Relaxed surfaces of VP2Hf4C3 (P-3m1)

Miller indices refer to the conventional cell with roughly a = 3.3 Å, c = 14.3 Å. A slab's termination, or an adsorbate's site, needn't be the most stable one. Unless it was free, the lattice is the bulk crystal's, which may come from another functional.

A (10-12) slab (24 C, 32 Hf, 16 P and 8 V atoms), relaxed in r2SCAN:
80
Lattice="6.6814 0 0 0.014 15.4854 0 0 0 25.9474" pbc="T T F"
P 1.671 10.031 7.296
P 5.012 10.031 7.296
Hf 0.011 8.026 7.801
Hf 3.351 8.026 7.801
C 1.683 6.627 8.283
C 5.024 6.627 8.283
Hf 0.02 4.993 8.809
Hf 3.36 4.993 8.809
V 0.038 10.968 8.806
V 3.378 10.968 8.806
C 1.689 3.477 9.064
C 5.03 3.477 9.064
Hf 0.022 1.937 9.514
Hf 3.363 1.937 9.514
C 1.693 0.295 9.719
C 5.034 0.295 9.719
P 0.027 9.053 10.118
P 3.368 9.053 10.118
P 1.707 12.259 10.073
P 5.048 12.259 10.073
Hf 0.038 14.343 10.084
Hf 3.379 14.343 10.084
Hf 1.69 7.064 10.537
Hf 5.031 7.064 10.537
C 0.02 5.599 10.974
C 3.36 5.599 10.974
Hf 1.691 3.953 11.379
Hf 5.031 3.953 11.379
V 1.715 10.156 11.453
V 5.056 10.156 11.453
C 0.022 2.376 11.674
C 3.362 2.376 11.674
Hf 1.693 0.798 12.032
Hf 5.033 0.798 12.032
C 0.04 14.593 12.296
C 3.381 14.593 12.296
Hf 1.711 13.1 12.704
Hf 5.052 13.1 12.704
P 1.683 8.071 12.952
P 5.024 8.071 12.952
P 0.045 11.045 12.996
P 3.386 11.045 12.996
Hf 0.017 6.015 13.243
Hf 3.358 6.015 13.243
C 1.688 4.523 13.652
C 5.029 4.523 13.652
Hf 0.022 2.832 13.916
Hf 3.362 2.832 13.916
C 1.693 1.254 14.273
C 5.033 1.254 14.273
V 0.013 8.96 14.495
V 3.354 8.96 14.495
Hf 0.038 15.162 14.569
Hf 3.378 15.162 14.569
C 1.709 13.517 14.973
C 5.049 13.517 14.973
Hf 0.038 12.051 15.41
Hf 3.379 12.051 15.41
P 1.701 10.062 15.829
P 5.042 10.062 15.829
Hf 1.69 4.772 15.864
Hf 5.031 4.772 15.864
P 0.021 6.856 15.874
P 3.362 6.856 15.874
C 0.021 3.335 16.228
C 3.362 3.335 16.228
Hf 1.692 1.693 16.433
Hf 5.033 1.693 16.433
C 0.025 0.153 16.883
C 3.366 0.153 16.883
V 1.691 8.148 17.141
V 5.031 8.148 17.141
Hf 1.709 14.122 17.139
Hf 5.049 14.122 17.139
C 0.045 12.488 17.664
C 3.386 12.488 17.664
Hf 1.718 11.09 18.146
Hf 5.058 11.09 18.146
P 0.057 9.085 18.651
P 3.398 9.085 18.651

A (10-14) slab (30 C, 40 Hf, 20 P and 10 V atoms), relaxed in r2SCAN:
100
Lattice="6.6814 0 0 -3.3321 18.4391 0 0 0 25.1605" pbc="T T F"
P 0.022 17.304 7.296
P 3.362 17.304 7.296
Hf 1.681 0.901 7.864
Hf 5.022 0.901 7.864
C 0.013 2.399 7.947
C 3.353 2.399 7.947
V -0.001 14.961 8.049
V 3.34 14.961 8.049
Hf 1.68 4.035 8.216
Hf 5.021 4.035 8.216
C 0.011 5.66 8.237
C 3.352 5.66 8.237
P 0.013 12.542 8.169
P 3.354 12.542 8.169
Hf 1.681 7.191 8.434
Hf 5.022 7.191 8.434
C 0.012 8.937 8.419
C 3.352 8.937 8.419
Hf -1.658 10.405 8.375
Hf 1.683 10.405 8.375
P -1.659 15.443 9.595
P 1.682 15.443 9.595
V -1.62 13.081 10.011
V 1.721 13.081 10.011
Hf 0.024 17.465 10.01
Hf 3.364 17.465 10.01
C 1.685 0.541 10.063
C 5.025 0.541 10.063
Hf 0.014 2.21 10.307
Hf 3.355 2.21 10.307
C 1.682 3.821 10.409
C 5.023 3.821 10.409
Hf 0.013 5.424 10.574
Hf 3.354 5.424 10.574
C 1.68 7.127 10.668
C 5.021 7.127 10.668
Hf 0.01 8.673 10.711
Hf 3.351 8.673 10.711
P -1.656 10.726 10.864
P 1.684 10.726 10.864
P 0.037 13.523 11.806
P 3.378 13.523 11.806
Hf -1.641 15.562 12.221
Hf 1.699 15.562 12.221
C 0.027 17.099 12.265
C 3.368 17.099 12.265
Hf 1.686 0.359 12.444
Hf 5.027 0.359 12.444
C 0.015 1.972 12.58
C 3.356 1.972 12.58
V 0.019 11.191 12.58
V 3.36 11.191 12.58
Hf 1.685 3.584 12.717
Hf 5.025 3.584 12.717
C 0.011 5.283 12.895
C 3.352 5.283 12.895
Hf 1.68 6.82 12.94
Hf 5.021 6.82 12.94
P 0.001 8.859 13.354
P 3.342 8.859 13.354
P -1.645 11.656 14.297
P 1.695 11.656 14.297
Hf 0.029 13.709 14.449
Hf 3.369 13.709 14.449
C -1.641 15.255 14.493
C 1.7 15.255 14.493
Hf 0.026 16.958 14.587
Hf 3.367 16.958 14.587
C 1.689 0.122 14.751
C 5.03 0.122 14.751
Hf 0.016 1.733 14.854
Hf 3.357 1.733 14.854
C 1.686 3.402 15.097
C 5.027 3.402 15.097
V 1.659 9.301 15.149
V 5 9.301 15.149
Hf 0.015 4.918 15.15
Hf 3.356 4.918 15.15
P 1.698 6.94 15.566
P 5.039 6.94 15.566
C 0.027 13.445 16.742
C 3.368 13.445 16.742
Hf -1.642 15.191 16.727
Hf 1.698 15.191 16.727
Hf -1.644 11.977 16.786
Hf 1.697 11.977 16.786
C 0.028 16.722 16.924
C 3.368 16.722 16.924
Hf -1.641 18.347 16.944
Hf 1.699 18.347 16.944
P 0.026 9.84 16.991
P 3.366 9.84 16.991
V 0.039 7.421 17.111
V 3.38 7.421 17.111
C 0.018 1.544 17.213
C 3.358 1.544 17.213
Hf 1.69 3.042 17.296
Hf 5.03 3.042 17.296
P 0.017 5.078 17.864
P 3.358 5.078 17.864

A (10-13) slab (18 C, 24 Hf, 12 P and 6 V atoms, net moment 1.3 μB), relaxed in r2SCAN with the first 20 atoms held:
60
Lattice="3.338 0 0 -1.669 16.8002 0 0 0 29.0773" pbc="T T F"
V 0 12.302 12.45
Hf 1.669 7.974 13.224
P 0 10.035 13.343
C 0 6.462 13.437
Hf 1.669 4.757 13.531
C 0 3.152 13.688
Hf 1.669 1.548 13.845
C 1.669 16.643 13.939
P 1.669 13.07 14.033
Hf 0 15.131 14.152
V 1.669 10.803 14.926
Hf 0 6.474 15.7
P 1.669 8.536 15.819
C 1.669 4.963 15.913
Hf 0 3.258 16.007
C 1.669 1.653 16.163
Hf 0 0.049 16.32
C 0 15.144 16.414
P 0 11.571 16.508
Hf 1.669 13.632 16.627
V 0 15.177 7.646
P 0 12.927 8.066
Hf 1.669 10.888 8.369
C 0 9.424 8.529
C 0 6.149 8.791
Hf 1.669 7.708 8.765
P 1.669 16.243 8.857
C 0 2.908 9.037
Hf 1.669 4.56 9.031
Hf 1.669 1.449 9.209
V 1.669 13.816 9.75
Hf 0 9.489 10.817
P 1.669 11.572 10.803
C 1.669 7.945 10.971
Hf 0 6.262 11.133
C 1.669 4.644 11.235
C 1.669 1.34 11.427
Hf 0 3.051 11.406
P 0 14.572 11.447
Hf 1.669 16.618 11.645
V 0 9.309 17.389
Hf 1.669 4.98 18.244
C 0 3.457 18.402
P 0 7.075 18.403
Hf 1.669 1.766 18.451
C 0 0.158 18.62
Hf 0 15.347 18.722
C 1.669 13.652 18.883
P 1.669 10.027 19.023
Hf 0 12.105 19.042
V 1.669 7.739 20.145
Hf 0 3.406 20.647
Hf 0 0.262 20.822
C 1.669 1.907 20.809
P 1.669 5.419 20.908
Hf 1.669 13.883 21.092
C 0 15.441 21.056
C 0 12.14 21.311
Hf 1.669 10.652 21.483
P 0 8.602 21.638

A (10-11) slab (12 C, 16 Hf, 8 P and 4 V atoms, net moment 2 μB), relaxed in r2SCAN with the first 19 atoms held:
40
Lattice="3.338 0 0 -1.669 14.6625 0 0 0 28.2206" pbc="T T F"
Hf 0 2.086 11.628
Hf 1.669 7.35 11.711
P 1.669 0.106 12.212
C 0 5.892 12.4
P 1.669 11.679 12.588
Hf 1.669 4.435 13.089
Hf 0 9.698 13.172
C 0 2.862 13.754
V 0 12.936 13.818
C 1.669 8.347 13.883
Hf 1.669 1.511 14.464
Hf 0 6.774 14.547
P 1.669 14.193 15.048
C 1.669 5.317 15.236
P 0 11.103 15.424
Hf 0 3.859 15.925
Hf 1.669 9.123 16.008
C 1.669 2.286 16.59
V 1.669 12.36 16.654
Hf 0 10.643 7.605
C 1.669 9.412 8.212
Hf 0 7.861 9.059
P 0 12.29 9.511
C 1.669 6.42 9.59
Hf 0 4.983 10.378
Hf 1.669 10.296 10.372
C 1.669 3.425 10.948
C 0 8.893 11.038
V 1.669 13.391 11.002
C 0 7.747 16.661
Hf 0 0.93 17.256
Hf 1.669 6.213 17.262
P 0 13.657 17.882
C 0 4.753 18.048
P 1.669 10.625 18.442
Hf 1.669 3.292 18.601
C 0 1.729 19.385
V 0 11.989 19.466
Hf 1.669 0.389 20.042
P 1.669 13.15 20.848
